Relaxed point defects in BaCa2O3 (P-3m1)

Each is one defect in a periodic cell, named by the atoms that it adds and removes. Nearby atoms may have rearranged, and its site needn't be the most stable one. Unless it was free, the lattice is the bulk crystal's, which may come from another functional.

Na in place of one Ba atom (Ba8Ca18NaO27, charge +1), loosely relaxed in r2SCAN:
54
Lattice="-10.6388 0 0 -5.3194 -9.2134 0 -5.3194 3.0711 8.8393" pbc="T T T"
Ba -12.356 -3.036 0.01
Ba -8.933 -3.038 0.005
Na -10.643 -0.001 0.595
O -10.642 -8.329 1.548
O -14.189 -8.194 1.744
O -7.098 -8.194 1.746
O -12.409 -5.092 1.67
O -8.877 -5.091 1.671
O -7.104 -2.063 1.722
O -3.548 -2.063 1.722
O -5.324 -5.142 1.771
O -10.642 -2.044 1.788
Ca -15.962 -7.159 3.012
Ca -12.442 -7.156 3.049
Ca -10.645 -4.102 3.03
Ca -12.416 -1.062 3.03
Ca -8.872 -1.061 3.033
Ca -5.327 -1.081 3.015
Ca -8.844 -7.153 3.051
Ca -14.189 -4.11 3.062
Ca -7.097 -4.111 3.062
O -10.644 -6.16 4.361
O -12.419 -3.077 4.411
O -8.869 -3.077 4.41
O -5.324 -3.084 4.399
O -10.646 0.004 4.393
O -7.114 0.024 4.423
O -3.536 0.023 4.422
O -17.792 -6.194 4.468
O -14.131 -6.195 4.467
Ca -8.983 0.935 5.649
Ca -5.324 0.91 5.634
Ca -10.643 -2.045 5.718
Ca -12.307 0.935 5.652
Ca -15.962 -5.157 5.775
Ca -12.317 -5.036 5.756
Ca -8.971 -5.036 5.755
Ca -14.195 -2.069 5.759
Ca -7.094 -2.068 5.757
O -10.643 -3.911 6.991
O -17.773 -4.16 7.091
O -14.153 -4.161 7.091
O -15.965 -1.053 7.051
O -12.473 -0.936 7.083
O -8.815 -0.932 7.084
O -10.642 2.01 7.086
O -15.189 2.284 7.402
O -6.089 2.281 7.406
Ba -12.371 -3.152 8.799
Ba -15.963 -3.113 8.786
Ba -8.917 -3.15 8.799
Ba -10.646 -0.052 8.81
Ba -12.543 3.021 8.83
Ba -8.744 3.022 8.832

Na in place of one Ba atom (Ba23Ca48NaO72, charge -1), relaxed in r2SCAN:
144
Lattice="5.3194 9.2134 -8.8393 5.3194 9.2134 8.8393 10.6388 -6.1423 -8.8393" pbc="T T T"
O 14.204 4.085 -15.942
Ca 14.218 2.067 -14.645
Ca 12.42 5.114 -14.61
Ca 15.958 5.082 -14.645
O 12.413 3.075 -13.26
O 15.956 3.072 -13.255
O 14.182 6.14 -13.26
Ca 12.418 1.025 -11.924
Ca 10.637 4.096 -11.914
Ca 14.186 4.095 -11.92
Ca 12.41 7.167 -11.914
Ca 15.961 7.16 -11.923
O 12.409 -1.032 -10.574
O 10.637 2.048 -10.575
O 14.183 2.046 -10.574
O 8.856 5.126 -10.573
O 12.408 5.121 -10.575
O 15.959 5.122 -10.574
O 10.628 8.195 -10.573
O 14.184 8.192 -10.575
O 17.738 8.197 -10.574
Ba 10.634 -0.018 -8.843
Ba 8.848 3.094 -8.837
Ba 12.406 3.069 -8.837
Ba 14.184 6.149 -8.837
Ba 7.034 6.242 -8.837
Ba 10.616 6.156 -8.835
Na 5.323 9.222 -8.802
Ba 8.752 9.216 -8.837
Ba 12.384 9.217 -8.837
Ba 15.972 9.227 -8.843
O 10.638 -2.037 -7.099
O 8.864 1.031 -7.103
O 12.412 1.026 -7.1
O 7.09 4.108 -7.103
O 10.642 4.095 -7.099
O 14.186 4.095 -7.101
O 5.319 7.187 -7.099
O 8.872 7.162 -7.095
O 12.414 7.164 -7.099
O 15.957 7.165 -7.1
O 7.072 10.227 -7.102
O 10.626 10.233 -7.103
O 14.178 10.235 -7.103
O 17.722 10.233 -7.099
Ca 8.869 -1.032 -5.771
Ca 12.409 -1.032 -5.768
Ca 7.09 2.049 -5.765
Ca 10.638 2.047 -5.764
Ca 14.185 2.047 -5.758
Ca 5.317 5.127 -5.768
Ca 8.86 5.125 -5.767
Ca 12.418 5.115 -5.754
Ca 15.959 5.12 -5.758
Ca 7.059 8.209 -5.802
Ca 10.631 8.192 -5.767
Ca 14.186 8.191 -5.764
Ca 17.737 8.197 -5.768
Ca 8.858 11.259 -5.768
Ca 12.409 11.263 -5.765
Ca 15.967 11.263 -5.771
O 5.32 -3.071 -4.42
O 7.092 0 -4.419
O 10.637 -0.001 -4.419
O 14.184 0.003 -4.419
O 5.318 3.071 -4.42
O 8.865 3.07 -4.419
O 12.414 3.067 -4.418
O 3.549 6.143 -4.42
O 7.087 6.142 -4.421
O 10.639 6.143 -4.419
O 14.19 6.143 -4.417
O 17.729 6.143 -4.418
O 8.863 9.219 -4.421
O 12.412 9.215 -4.419
O 15.958 9.215 -4.419
O 7.094 12.282 -4.42
O 10.639 12.286 -4.42
O 14.185 12.286 -4.419
Ca 5.31 1.022 -3.068
Ca 8.867 1.023 -3.074
Ca 12.419 1.026 -3.071
Ca 3.54 4.089 -3.07
Ca 7.091 4.094 -3.074
Ca 10.646 4.094 -3.072
Ca 5.318 7.166 -3.079
Ca 8.859 7.17 -3.085
Ca 12.417 7.161 -3.072
Ca 15.96 7.159 -3.071
Ca 7.092 10.239 -3.079
Ca 10.639 10.239 -3.074
Ca 14.187 10.236 -3.074
Ca 8.868 13.318 -3.07
Ca 12.409 13.318 -3.068
Ca 14.22 4.075 -3.033
O 7.099 2.05 -1.736
O 3.555 2.053 -1.739
O 10.65 2.052 -1.736
O 14.198 2.055 -1.741
O 5.32 5.12 -1.738
O 8.863 5.122 -1.74
O 12.405 5.123 -1.743
O 15.959 5.103 -1.739
O 7.091 8.191 -1.737
O 10.635 8.191 -1.74
O 14.187 8.178 -1.736
O 8.865 11.26 -1.738
O 12.413 11.255 -1.736
O 10.639 14.322 -1.739
Ba 1.718 2.976 0
Ba 5.305 3.058 0.005
Ba 8.894 3.068 -0.002
Ba 12.526 3.07 -0.002
Ba 14.243 6.045 -0.002
Ba 3.53 6.115 0.001
Ba 7.093 6.137 -0.001
Ba 10.661 6.129 -0.003
Ba 5.319 9.214 0.001
Ba 8.87 9.217 -0.001
Ba 12.429 9.191 -0.002
Ba 7.109 12.313 0.001
Ba 10.643 12.305 0.005
Ba 8.922 15.455 0
O 3.539 4.088 1.736
O 7.093 4.093 1.737
O 10.649 4.091 1.734
O 5.318 7.164 1.737
O 8.869 7.165 1.737
O 12.421 7.16 1.734
O 7.094 10.24 1.737
O 10.641 10.238 1.737
O 8.868 13.319 1.736
Ca 5.316 5.125 3.085
Ca 8.867 5.118 3.076
Ca 7.092 8.191 3.082
Ca 10.64 8.189 3.076
Ca 8.859 11.261 3.086
O 7.094 6.145 4.421
O 5.321 9.213 4.419
O 8.864 9.211 4.421
Ca 5.319 7.207 5.81
Ca 8.857 7.171 5.771
Ca 7.058 10.218 5.81
O 7.08 8.198 7.101
